Relaxed structures: Nb5GaSb2

In Nb5GaSb2, one Ga atom in 4 was replaced by Si, Zn or Cd. All runs used one cell of 32 atoms, in which the atoms and the lattice relaxed.

Nb5GaSb2 (C2/c), relaxed in PBEsol:
{"group": "C2/c", "cell": {"a": 11.706, "b": 10.501, "c": 5.18, "beta": 116.21}, "sites": [["Ga", "4e", 0, 0.0003, 0.75], ["Nb", "4e", 0, 0.4995, 0.25], ["Nb", "8f", 0.0723, 0.2204, 0.0735], ["Nb", "8f", 0.2203, 0.0723, 0.72], ["Sb", "8f", 0.1687, 0.3314, 0.6695]]}

Si substituting for Ga in Nb5GaSb2 (C2/c), 1 in 4, relaxed in PBEsol:
32
Lattice="5.246 -5.2468 2.5866 5.246 5.2468 2.5866 0.0017 0 10.3428" pbc="T T T"
Nb 4.491 -2.97 2.561
Nb 2.308 -0.762 2.579
Sb 3.475 1.766 2.587
Nb 5.247 0.002 3.881
Nb 8.213 -0.751 5.146
Nb 6.004 -2.937 5.174
Sb 3.478 -1.77 5.168
Nb 2.316 0.76 5.169
Sb 7.01 1.769 5.179
Nb 4.484 2.934 5.164
Ga 0.007 0.003 6.459
Nb 5.247 -0.008 6.465
Ga 10.487 0.003 6.472
Ga 5.247 5.244 6.465
Nb 4.489 -2.937 7.756
Sb 7.016 -1.77 7.763
Nb 2.28 -0.751 7.784
Nb 8.178 0.76 7.761
Sb 3.483 1.769 7.752
Nb 6.01 2.934 7.766
Nb 5.246 0.002 9.049
Sb 3.482 -1.767 10.343
Nb 2.273 0.75 10.325
Sb 7.018 1.766 10.343
Nb 6.002 -2.97 10.369
Nb 8.185 -0.762 10.351
Nb 4.5 2.976 10.364
Si 5.247 -5.246 11.637
Nb 5.247 0.003 11.637
Sb 7.013 -1.767 12.93
Nb 8.222 0.75 12.948
Nb 5.995 2.976 12.909

Si substituting for Ga in Nb5GaSb2 (C2/c), 1 in 4, relaxed in r2SCAN:
32
Lattice="5.287 -5.2869 2.6093 5.287 5.2869 2.6093 0.0074 0 10.4222" pbc="T T T"
Nb 4.527 -2.999 2.577
Nb 2.323 -0.765 2.598
Sb 3.505 1.779 2.607
Ga 5.282 -5.282 3.917
Nb 5.289 0.006 3.914
Nb 6.049 -2.965 5.224
Sb 3.508 -1.782 5.205
Nb 8.284 -0.754 5.189
Nb 2.331 0.764 5.206
Sb 7.063 1.781 5.227
Nb 4.522 2.961 5.201
Ga 0.01 0.005 6.509
Nb 5.29 -0.013 6.518
Ga 5.29 5.28 6.518
Nb 4.53 -2.965 7.811
Sb 7.071 -1.782 7.83
Nb 2.295 -0.754 7.846
Nb 8.248 0.764 7.829
Sb 3.516 1.781 7.808
Nb 6.057 2.961 7.834
Si 0.006 0 9.119
Nb 5.29 0.006 9.122
Sb 3.516 -1.78 10.422
Nb 8.257 -0.765 10.437
Nb 2.29 0.754 10.401
Sb 7.075 1.779 10.428
Nb 4.541 3.006 10.446
Nb 6.053 -2.999 10.458
Nb 5.293 0 11.729
Sb 7.071 -1.78 13.036
Nb 6.046 3.006 13.012
Nb 8.297 0.754 13.056

Si substituting for Ga in Nb5GaSb2 (C2/c), 1 in 4, relaxed in HSE06:
32
Lattice="5.2612 -5.2619 2.5969 5.2612 5.2619 2.5969 0.0066 0 10.374" pbc="T T T"
Nb 4.506 -2.976 2.561
Nb 2.324 -0.759 2.588
Sb 3.484 1.774 2.596
Ga 5.256 -5.256 3.899
Nb 5.264 0.006 3.896
Nb 6.016 -2.941 5.204
Sb 3.487 -1.776 5.182
Nb 8.234 -0.748 5.16
Nb 2.331 0.758 5.181
Sb 7.032 1.777 5.204
Nb 4.502 2.935 5.174
Ga 0.01 0.006 6.478
Nb 5.264 -0.013 6.487
Ga 5.264 5.253 6.487
Nb 4.511 -2.941 7.77
Sb 7.04 -1.776 7.793
Nb 2.293 -0.748 7.814
Nb 8.197 0.758 7.793
Sb 3.495 1.777 7.771
Nb 6.025 2.935 7.801
Si 0.006 0 9.077
Nb 5.263 0.006 9.078
Nb 6.021 -2.976 10.413
Sb 3.495 -1.775 10.374
Nb 8.204 -0.759 10.386
Nb 2.287 0.747 10.351
Sb 7.044 1.774 10.378
Nb 4.522 2.984 10.4
Nb 5.267 0.001 11.674
Nb 6.012 2.984 12.948
Sb 7.039 -1.775 12.974
Nb 8.247 0.747 12.997

Zn substituting for Ga in Nb5GaSb2 (C2/c), 1 in 4, relaxed in PBEsol:
32
Lattice="5.2539 -5.2514 2.5873 5.2539 5.2514 2.5873 0.0035 0 10.3422" pbc="T T T"
Nb 4.494 -2.931 2.582
Nb 2.309 -0.759 2.587
Sb 3.482 1.771 2.58
Ga 5.255 -5.249 3.849
Nb 5.254 0.005 3.879
Nb 6.013 -2.94 5.179
Sb 3.482 -1.769 5.169
Nb 8.189 -0.762 5.175
Nb 2.309 0.76 5.17
Sb 7.029 1.769 5.174
Nb 4.497 2.941 5.17
Nb 5.255 -0.003 6.466
Ga 5.255 5.249 6.466
Nb 4.497 -2.94 7.753
Sb 7.029 -1.769 7.762
Nb 2.321 -0.762 7.756
Nb 8.201 0.76 7.761
Sb 3.481 1.769 7.757
Nb 6.013 2.941 7.761
Ga 5.256 -5.249 9.082
Nb 5.256 0.005 9.052
Nb 6.017 -2.931 10.349
Sb 3.483 -1.772 10.339
Nb 8.201 -0.759 10.344
Nb 2.323 0.761 10.34
Nb 4.495 2.931 10.339
Sb 7.028 1.771 10.351
Nb 5.257 -0.007 11.637
Zn 5.257 5.248 11.637
Sb 7.031 -1.772 12.934
Nb 8.191 0.761 12.934
Nb 6.019 2.931 12.934

Zn substituting for Ga in Nb5GaSb2 (C2/c), 1 in 4, relaxed in r2SCAN:
32
Lattice="5.2933 -5.2907 2.609 5.2933 5.2907 2.609 0.0038 0 10.4284" pbc="T T T"
Nb 4.531 -2.957 2.604
Nb 2.323 -0.762 2.609
Sb 3.509 1.784 2.601
Ga 5.295 -5.288 3.882
Nb 5.293 0.006 3.911
Nb 6.056 -2.966 5.222
Sb 3.509 -1.782 5.212
Nb 8.255 -0.765 5.221
Nb 2.323 0.763 5.213
Sb 7.081 1.782 5.217
Nb 4.534 2.966 5.213
Nb 5.295 -0.004 6.52
Ga 5.295 5.289 6.52
Nb 4.533 -2.966 7.817
Sb 7.08 -1.782 7.827
Nb 2.335 -0.765 7.819
Nb 8.267 0.763 7.826
Sb 3.508 1.782 7.822
Nb 6.056 2.966 7.826
Nb 5.297 0.006 9.128
Ga 5.295 -5.288 9.157
Nb 6.059 -2.957 10.435
Sb 3.51 -1.783 10.425
Nb 8.266 -0.762 10.43
Nb 2.337 0.764 10.426
Sb 7.08 1.784 10.439
Nb 4.532 2.956 10.424
Nb 5.297 -0.008 11.734
Zn 5.297 5.287 11.734
Sb 7.083 -1.783 13.043
Nb 8.256 0.764 13.041
Nb 6.061 2.956 13.044

Zn substituting for Ga in Nb5GaSb2 (C2/c), 1 in 4, relaxed in HSE06:
32
Lattice="5.2684 -5.2663 2.5983 5.2684 5.2663 2.5983 0.003 0 10.3874" pbc="T T T"
Nb 4.512 -2.926 2.597
Nb 2.326 -0.755 2.598
Sb 3.489 1.781 2.589
Ga 5.27 -5.263 3.867
Nb 5.268 0.005 3.895
Nb 6.025 -2.939 5.202
Sb 3.488 -1.779 5.191
Nb 8.199 -0.758 5.204
Nb 2.326 0.756 5.194
Sb 7.053 1.778 5.195
Nb 4.516 2.939 5.19
Nb 5.269 -0.003 6.494
Ga 5.269 5.264 6.494
Nb 4.514 -2.939 7.786
Sb 7.051 -1.779 7.796
Nb 2.34 -0.758 7.783
Nb 8.213 0.756 7.793
Sb 3.486 1.778 7.792
Nb 6.023 2.939 7.797
Ga 5.269 -5.263 9.12
Nb 5.271 0.005 9.092
Nb 6.027 -2.926 10.391
Sb 3.488 -1.781 10.384
Nb 8.213 -0.755 10.389
Nb 2.342 0.757 10.389
Sb 7.05 1.781 10.398
Nb 4.512 2.926 10.377
Nb 5.271 -0.007 11.687
Zn 5.271 5.263 11.687
Sb 7.054 -1.781 12.991
Nb 8.2 0.757 12.986
Nb 6.029 2.926 12.998

Cd substituting for Ga in Nb5GaSb2 (C2/c), 1 in 4, relaxed in PBEsol:
32
Lattice="5.2647 -5.2637 2.6021 5.2647 5.2637 2.6021 0 0 10.4083" pbc="T T T"
Ga 0.007 0.001 1.313
Nb 4.495 -2.872 2.65
Nb 2.329 -0.758 2.611
Sb 3.491 1.78 2.602
Ga 0 0 3.903
Nb 5.266 0.001 3.9
Nb 6.026 -2.936 5.21
Sb 3.488 -1.774 5.203
Nb 2.319 0.759 5.211
Sb 7.05 1.773 5.207
Nb 4.511 2.938 5.205
Nb 8.145 -0.776 5.26
Nb 5.265 0.003 6.505
Nb 2.384 -0.776 7.75
Nb 4.504 -2.936 7.8
Sb 7.041 -1.774 7.807
Nb 8.21 0.759 7.8
Sb 3.48 1.773 7.803
Nb 6.018 2.938 7.806
Nb 5.263 0.001 9.11
Nb 6.034 -2.872 10.36
Sb 3.484 -1.78 10.407
Nb 8.2 -0.758 10.399
Nb 2.395 0.774 10.447
Sb 7.038 1.78 10.408
Nb 4.487 2.872 10.358
Nb 5.265 -0.006 11.709
Ga 10.522 0.001 11.698
Cd 5.265 5.262 11.709
Sb 7.045 -1.78 13.012
Nb 8.134 0.774 12.972
Nb 6.042 2.872 13.061

Cd substituting for Ga in Nb5GaSb2 (C2/c), 1 in 4, relaxed in r2SCAN:
32
Lattice="5.3051 -5.3041 2.624 5.3051 5.3041 2.624 0.0011 0 10.4937" pbc="T T T"
Ga 0.009 0.002 1.326
Nb 2.344 -0.76 2.63
Sb 3.521 1.793 2.621
Nb 4.534 -2.899 2.678
Ga 0 0.001 3.935
Nb 5.305 0.002 3.933
Sb 3.517 -1.788 5.245
Nb 4.55 2.966 5.246
Nb 6.071 -2.962 5.251
Nb 8.213 -0.778 5.316
Nb 2.333 0.76 5.256
Sb 7.104 1.784 5.251
Nb 5.306 0.001 6.559
Nb 2.398 -0.778 7.803
Nb 4.54 -2.962 7.867
Sb 7.094 -1.788 7.873
Nb 8.278 0.76 7.862
Sb 3.507 1.784 7.868
Nb 6.061 2.966 7.873
Nb 5.306 0.002 9.186
Nb 6.077 -2.899 10.44
Nb 4.525 2.897 10.433
Sb 3.512 -1.791 10.491
Nb 8.267 -0.76 10.488
Nb 2.411 0.778 10.539
Sb 7.09 1.793 10.497
Nb 5.306 -0.008 11.806
Ga 10.603 0.002 11.792
Cd 5.306 5.301 11.806
Sb 7.1 -1.791 13.121
Nb 8.201 0.778 13.073
Nb 6.088 2.897 13.179

Cd substituting for Ga in Nb5GaSb2 (C2/c), 1 in 4, relaxed in HSE06:
32
Lattice="5.2805 -5.2796 2.6114 5.2805 5.2796 2.6114 0.0003 0 10.4452" pbc="T T T"
Ga 0.007 0.001 1.32
Nb 2.345 -0.754 2.614
Sb 3.502 1.789 2.609
Nb 4.516 -2.875 2.668
Ga 0 -0.001 3.917
Nb 5.281 0.001 3.914
Nb 6.041 -2.937 5.224
Sb 3.496 -1.784 5.22
Nb 2.335 0.754 5.235
Sb 7.074 1.78 5.226
Nb 4.531 2.939 5.217
Nb 8.165 -0.771 5.291
Nb 5.281 0.001 6.528
Nb 4.521 -2.937 7.832
Sb 7.065 -1.784 7.836
Nb 2.396 -0.771 7.766
Nb 8.226 0.754 7.822
Sb 3.487 1.78 7.831
Nb 6.03 2.939 7.84
Nb 5.28 0.001 9.143
Nb 6.045 -2.875 10.389
Sb 3.492 -1.787 10.443
Nb 8.216 -0.754 10.442
Sb 7.06 1.789 10.448
Nb 4.506 2.876 10.383
Nb 2.409 0.771 10.493
Ga 10.554 0.001 11.736
Nb 5.281 -0.007 11.751
Cd 5.281 5.278 11.751
Nb 8.153 0.771 13.009
Sb 7.069 -1.787 13.059
Nb 6.056 2.876 13.119
